Relaxed surfaces of Fe4Ir (I4/m)

Miller indices refer to the conventional cell with roughly a = 6.6 Å, c = 2.9 Å. A slab's termination, or an adsorbate's site, needn't be the most stable one. Unless it was free, the lattice is the bulk crystal's, which may come from another functional.

A (100) slab (16 Fe and 4 Ir atoms, net moment 49.8 μB), relaxed in r2SCAN:
20
Lattice="2.9105 0 0 0 6.5405 0 0 0 26.677" pbc="T T F"
Fe 0 4.058 7.314
Fe 1.455 2.002 7.741
Ir 0 0.01 8.403
Fe 1.455 4.566 9.141
Fe 0 2.606 9.683
Fe 1.455 0.669 10.371
Fe 0 5.281 11.054
Ir 1.455 3.268 11.695
Fe 0 1.268 12.359
Fe 1.455 5.878 12.987
Fe 0 3.933 13.69
Fe 1.455 2.002 14.318
Ir 0 0.003 14.982
Fe 1.455 4.53 15.623
Fe 0 2.602 16.306
Fe 1.455 0.664 16.994
Fe 0 5.244 17.536
Ir 1.455 3.26 18.274
Fe 0 1.268 18.936
Fe 1.455 5.753 19.363

A (310) slab (20 Fe and 5 Ir atoms, net moment 61.9 μB), relaxed in r2SCAN:
25
Lattice="2.9105 0 0 1.4552 10.3415 0 0 0 22.669" pbc="T T F"
Fe 1.455 4.155 7.165
Fe 1.455 8.244 7.173
Fe 2.91 10.319 7.186
Ir 2.91 2.064 7.263
Fe 2.91 6.187 7.265
Fe 2.91 4.134 9.216
Fe 2.91 0.037 9.257
Fe 1.455 2.075 9.303
Fe 1.455 6.16 9.256
Ir 2.91 8.273 9.257
Ir 1.455 4.137 11.335
Fe 2.91 6.246 11.318
Fe 2.91 10.337 11.294
Fe 2.91 2.027 11.352
Fe 1.455 8.278 11.375
Ir 0 0 13.412
Fe 1.455 2.113 13.413
Fe 1.455 6.198 13.366
Fe 2.91 8.236 13.412
Fe 2.91 4.14 13.453
Fe 2.91 2.087 15.404
Ir 2.91 6.209 15.406
Fe 1.455 0.03 15.496
Fe 1.455 4.119 15.504
Fe 1.455 8.296 15.484

A (110) slab (12 Fe and 3 Ir atoms, net moment 37.4 μB), relaxed in r2SCAN with the first 5 atoms held:
15
Lattice="2.9105 0 0 1.4552 4.6248 0 0 0 27.2485" pbc="T T F"
Fe 2.91 2.74 11.785
Ir 0 0 12.724
Fe 1.455 1.885 13.663
Fe 2.91 3.686 14.609
Fe 2.91 0.939 15.464
Fe 1.455 2.668 7.308
Ir 1.455 0.001 8.089
Fe 2.91 1.868 9.065
Fe 1.455 3.709 9.952
Fe 1.455 0.943 10.855
Fe 1.455 2.737 16.403
Ir 2.91 4.618 17.352
Fe 2.91 1.898 18.29
Fe 1.455 3.71 19.283
Fe 1.455 1.027 19.999

A (121) slab (20 Fe and 5 Ir atoms, net moment 61.9 μB), relaxed in r2SCAN:
25
Lattice="4.8484 0 0 1.3104 6.2235 0 0 0 22.6135" pbc="T T F"
Fe 0.011 0.015 7.194
Fe 2.2 1.259 7.183
Fe 1.79 3.74 7.166
Fe 3.949 5.02 7.156
Ir 4.409 2.498 7.257
Fe 3.517 0.666 9.222
Ir 5.295 4.385 9.234
Fe 2.676 5.625 9.212
Fe 0.912 1.849 9.264
Fe 3.05 3.131 9.264
Ir 0 0 11.307
Fe 2.24 1.246 11.29
Fe 4.391 2.523 11.283
Fe 1.768 3.701 11.33
Fe 3.919 4.978 11.324
Fe 3.109 3.093 13.349
Fe 5.247 4.374 13.349
Fe 3.483 0.598 13.401
Ir 0.863 1.838 13.379
Fe 2.642 5.557 13.391
Fe 4.368 2.483 15.448
Ir 1.75 3.726 15.357
Fe 3.959 4.964 15.431
Fe 6.147 6.208 15.42
Fe 2.209 1.204 15.458

A (101) slab (16 Fe and 4 Ir atoms, net moment 50.2 μB), relaxed in r2SCAN:
20
Lattice="4.8484 0 0 0.4368 4.8287 0 0 0 24.4124" pbc="T T F"
Fe 4.735 2.412 7.262
Fe 2.294 1.161 7.758
Ir 0.015 0.05 8.212
Fe 3.024 3.677 8.651
Fe 0.919 2.563 9.322
Fe 3.519 1.498 9.798
Fe 1.367 0.326 10.348
Ir 4.399 4.029 10.876
Fe 2.183 2.887 11.409
Fe 4.877 1.74 11.934
Fe 2.636 0.694 12.479
Fe 0.918 4.376 13.003
Ir 3.551 3.234 13.536
Fe 1.298 2.108 14.064
Fe 3.994 0.936 14.614
Fe 2.182 4.7 15.091
Fe 4.925 3.586 15.762
Ir 2.649 2.384 16.2
Fe 0.371 1.274 16.654
Fe 2.778 0.023 17.15

A (210) slab (28 Fe and 7 Ir atoms, net moment 87.3 μB), relaxed in r2SCAN with the first 13 atoms held:
35
Lattice="2.9105 0 0 0 14.625 0 0 0 24.2294" pbc="T T F"
Fe 1.455 6.145 10.302
Fe 0 8.152 10.63
Ir 1.455 10.238 10.925
Fe 0 12.323 11.219
Fe 1.455 14.33 11.548
Fe 0 1.757 11.764
Fe 1.455 3.765 12.092
Ir 0 5.85 12.387
Fe 1.455 7.936 12.682
Fe 0 9.943 13.01
Fe 1.455 11.995 13.227
Fe 0 14.002 13.555
Ir 1.455 1.463 13.85
Fe 0 12.808 7.289
Fe 1.455 0.25 7.394
Fe 0 2.316 7.686
Ir 1.455 4.369 8.061
Fe 0 6.45 8.268
Fe 1.455 8.446 8.652
Fe 0 10.499 8.8
Fe 1.455 12.519 9.18
Ir 0 0 9.467
Fe 1.455 2.087 9.75
Fe 0 4.096 10.08
Fe 0 3.555 14.152
Fe 1.455 5.55 14.486
Fe 0 7.599 14.69
Fe 1.455 9.631 14.987
Ir 0 11.707 15.302
Fe 1.455 13.756 15.613
Fe 0 1.199 15.92
Fe 1.455 3.247 16.117
Fe 0 5.261 16.515
Ir 1.455 7.349 16.706
Fe 0 9.45 16.901

A (130) slab (20 Fe and 5 Ir atoms, net moment 63.4 μB), relaxed in r2SCAN with the first 9 atoms held:
25
Lattice="2.9105 0 0 1.4552 10.3415 0 0 0 24.2446" pbc="T T F"
Fe 2.91 5.82 10.416
Fe 2.91 8.658 10.88
Fe 1.455 1.266 11.297
Ir 1.455 4.137 11.682
Fe 1.455 7.007 12.067
Fe 1.455 9.956 12.484
Fe 2.91 2.453 12.948
Fe 2.91 5.403 13.365
Ir 2.91 8.273 13.75
Fe 2.91 3.497 7.24
Ir 2.91 6.173 7.586
Fe 2.91 8.942 7.991
Fe 1.455 1.721 8.296
Fe 1.455 4.56 8.832
Fe 1.455 7.437 9.204
Ir 2.91 0.004 9.543
Fe 2.91 2.864 9.987
Fe 1.455 0.814 14.169
Fe 1.455 3.744 14.533
Fe 1.455 6.571 15.056
Fe 1.455 9.514 15.465
Ir 2.91 2.083 15.833
Fe 2.91 4.812 16.133
Fe 2.91 7.874 16.555
Fe 1.455 0.394 16.989

A (001) slab (32 Fe and 8 Ir atoms, net moment 100 μB), relaxed in r2SCAN:
40
Lattice="6.5405 0 0 0 6.5405 0 0 0 24.5066" pbc="T T F"
Ir 0 0 7.249
Fe 2.462 1.233 7.202
Fe 5.308 2.462 7.202
Fe 1.233 4.079 7.202
Fe 4.079 5.308 7.202
Ir 3.27 3.27 8.513
Fe 4.523 0.668 8.624
Fe 0.668 2.017 8.624
Fe 5.873 4.523 8.624
Fe 2.017 5.873 8.624
Ir 0 0 10.093
Fe 2.595 1.285 10.071
Fe 5.256 2.595 10.071
Fe 1.285 3.945 10.071
Fe 3.945 5.256 10.071
Fe 4.539 0.669 11.527
Fe 0.669 2.001 11.527
Ir 3.27 3.27 11.517
Fe 5.871 4.539 11.527
Fe 2.001 5.871 11.527
Ir 0 0 12.99
Fe 2.601 1.269 12.979
Fe 5.271 2.601 12.979
Fe 1.269 3.939 12.979
Fe 3.939 5.271 12.979
Fe 4.555 0.675 14.436
Fe 0.675 1.986 14.436
Ir 3.27 3.27 14.414
Fe 5.866 4.555 14.436
Fe 1.986 5.866 14.436
Fe 2.603 1.253 15.882
Fe 5.288 2.603 15.882
Fe 1.253 3.938 15.882
Fe 3.938 5.288 15.882
Ir 0 0 15.994
Fe 4.503 0.808 17.304
Fe 0.808 2.038 17.304
Ir 3.27 3.27 17.258
Fe 5.732 4.503 17.304
Fe 2.038 5.732 17.304

A (231) slab (28 Fe and 7 Ir atoms, net moment 87.6 μB), relaxed in r2SCAN:
35
Lattice="4.8484 0 0 2.1839 8.3404 0 0 0 24.8425" pbc="T T F"
Fe 3.989 3.814 7.251
Fe 1.834 2.628 7.579
Ir 4.421 1.42 7.881
Fe 2.227 0.205 8.096
Fe 2.213 7.334 8.368
Fe 4.828 6.166 8.663
Fe 2.652 4.931 8.965
Ir 5.291 3.756 9.345
Fe 3.044 2.523 9.693
Fe 0.907 1.284 9.985
Fe 3.52 0.119 10.231
Fe 3.536 7.24 10.524
Ir 6.156 6.037 10.855
Fe 3.917 4.838 11.213
Fe 1.779 3.602 11.543
Fe 4.403 2.439 11.788
Fe 2.242 1.204 12.109
Ir 0 0 12.421
Fe 4.79 7.137 12.734
Fe 2.63 5.901 13.054
Fe 5.254 4.738 13.3
Fe 3.116 3.503 13.63
Ir 0.877 2.303 13.988
Fe 3.496 1.1 14.318
Fe 3.512 8.221 14.612
Fe 6.125 7.057 14.857
Fe 3.988 5.817 15.149
Ir 1.741 4.584 15.497
Fe 4.38 3.41 15.877
Fe 2.205 2.174 16.179
Fe 4.819 1.007 16.475
Fe 4.806 8.135 16.746
Ir 2.611 6.92 16.962
Fe 5.198 5.712 17.264
Fe 3.043 4.526 17.592

A (120) slab (28 Fe and 7 Ir atoms, net moment 88.8 μB), relaxed in r2SCAN:
35
Lattice="2.9105 0 0 0 14.625 0 0 0 23.153" pbc="T T F"
Fe 0 3.034 7.23
Ir 0 11.711 7.239
Fe 0 14.41 7.243
Fe 0 5.85 7.273
Fe 0 8.885 7.303
Ir 1.455 1.448 8.563
Fe 1.455 4.381 8.601
Fe 1.455 7.339 8.591
Fe 1.455 10.255 8.678
Fe 1.455 13.15 8.689
Fe 0 2.947 10.129
Ir 0 5.85 10.128
Fe 0 8.737 10.088
Fe 0 11.735 10.122
Fe 0 14.614 10.139
Fe 1.455 1.494 11.542
Fe 1.455 4.356 11.611
Fe 1.455 7.332 11.595
Ir 1.455 10.238 11.577
Fe 1.455 13.143 11.558
Ir 0 0 13.025
Fe 0 2.903 13.024
Fe 0 5.861 13.014
Fe 0 8.74 13.031
Fe 0 11.738 13.065
Fe 1.455 7.325 14.464
Fe 1.455 10.22 14.475
Fe 1.455 1.469 14.552
Ir 1.455 4.402 14.59
Fe 1.455 13.136 14.562
Fe 0 0.001 15.88
Fe 0 2.816 15.923
Fe 0 6.066 15.91
Ir 0 8.764 15.914
Fe 0 11.59 15.85

A (501) slab (36 Fe and 9 Ir atoms, net moment 113.1 μB), relaxed in r2SCAN:
45
Lattice="6.5405 0 0 3.2703 7.9773 0 0 0 23.9289" pbc="T T F"
Fe 3.847 2.238 7.204
Fe 1.866 3.821 7.246
Fe 4.479 7.037 7.214
Fe 5.772 0.611 7.317
Ir 6.448 5.389 7.347
Ir 3.292 0.01 8.32
Fe 1.303 1.599 8.298
Fe 5.906 3.157 8.331
Fe 3.968 4.786 8.297
Fe 8.566 6.36 8.334
Fe 3.936 7.473 9.536
Fe 5.279 1.071 9.591
Ir 3.268 2.679 9.568
Fe 7.81 4.267 9.564
Fe 5.858 5.85 9.639
Fe 7.215 2.145 10.738
Fe 2.602 0.521 10.77
Fe 5.263 3.716 10.787
Ir 3.269 5.326 10.764
Fe 7.81 6.93 10.76
Fe 4.54 1.591 11.935
Fe 7.208 4.804 11.924
Ir 0 0 11.964
Fe 2.603 3.173 12.005
Fe 5.271 6.386 11.994
Fe 4.548 4.261 13.142
Fe 2.001 1.047 13.169
Ir 6.541 2.651 13.165
Fe 2.595 5.832 13.191
Fe 7.208 7.456 13.159
Fe 3.953 2.127 14.29
Fe 4.532 6.907 14.338
Fe 5.875 0.505 14.393
Fe 2.001 3.71 14.365
Ir 6.543 5.299 14.361
Fe 1.245 1.617 15.595
Fe 5.843 3.192 15.632
Fe 3.905 4.82 15.597
Fe 8.508 6.379 15.631
Ir 6.519 7.967 15.608
Ir 3.363 2.588 16.582
Fe 4.039 7.367 16.612
Fe 5.331 0.941 16.715
Fe 7.945 4.156 16.683
Fe 5.964 5.74 16.725

A (312) slab (36 Fe and 9 Ir atoms, net moment 112.8 μB), relaxed in r2SCAN:
45
Lattice="4.8484 0 0 -1.7471 10.7883 0 0 0 23.8849" pbc="T T F"
Fe -0.795 5.316 7.186
Fe 2.731 7.449 7.239
Fe 1.84 0.978 7.26
Fe 1.391 9.571 7.275
Ir 0.509 3.128 7.351
Fe 4.353 0.781 8.29
Fe 3.04 2.913 8.32
Fe 1.796 5.101 8.293
Fe 0.443 7.205 8.304
Ir -0.894 9.383 8.315
Fe 3.088 6.862 9.532
Fe 2.238 0.394 9.554
Fe 0.901 2.484 9.634
Ir -0.432 4.688 9.573
Fe 1.724 8.97 9.559
Ir 4.84 0.008 10.74
Fe 3.508 2.192 10.746
Fe 0.926 6.493 10.747
Fe -0.426 8.608 10.743
Fe 2.18 4.301 10.766
Ir 3.538 6.109 11.942
Fe 2.201 8.3 11.903
Fe 0.858 10.41 11.914
Fe 1.369 1.807 11.971
Fe 0.027 3.917 11.982
Ir 3.983 1.421 13.145
Fe 2.654 3.609 13.142
Fe 1.302 5.724 13.138
Fe 0.048 7.916 13.119
Fe -1.28 10.025 13.139
Fe 1.737 1.035 14.331
Fe 0.504 3.248 14.326
Ir 2.659 7.529 14.312
Fe 1.326 9.733 14.251
Fe -0.86 5.355 14.353
Fe 4.47 0.648 15.595
Ir 3.122 2.834 15.57
Fe 1.785 5.013 15.581
Fe 0.432 7.116 15.592
Fe -0.812 9.304 15.565
Ir 1.719 9.089 16.534
Fe 2.135 0.451 16.625
Fe 0.836 2.646 16.61
Fe -0.503 4.768 16.646
Fe 3.022 6.901 16.699

A (321) slab (28 Fe and 7 Ir atoms, net moment 87.5 μB), relaxed in r2SCAN:
35
Lattice="4.8484 0 0 -2.1839 8.3404 0 0 0 24.725" pbc="T T F"
Fe 0.962 1.836 7.362
Fe 2.232 3.979 7.49
Ir -1.23 6.053 7.888
Fe 0.106 8.176 8.092
Fe 3.46 2.011 8.361
Fe -0.002 4.032 8.626
Fe 1.309 6.153 8.917
Ir 2.641 8.339 9.168
Fe 1.36 2.155 9.625
Fe 2.641 4.284 9.875
Fe -0.843 6.38 10.25
Fe 2.617 0.161 10.524
Ir 3.968 2.314 10.839
Fe 0.492 4.455 11.128
Fe 1.77 6.59 11.388
Fe 0.451 0.339 11.743
Fe 1.734 2.464 12.074
Ir 3.101 4.621 12.362
Fe -0.38 6.777 12.65
Fe 3.087 0.562 12.982
Fe -0.416 2.651 13.337
Fe 0.862 4.787 13.597
Ir 2.235 6.928 13.886
Fe 0.921 0.74 14.201
Fe 2.197 2.861 14.475
Fe -1.287 4.957 14.85
Fe -0.005 7.086 15.1
Ir 3.562 0.903 15.557
Fe 0.045 3.088 15.808
Fe 1.356 5.209 16.098
Fe 2.742 7.23 16.364
Fe 1.248 1.065 16.633
Ir 2.584 3.188 16.837
Fe -0.877 5.263 17.235
Fe 0.392 7.405 17.363
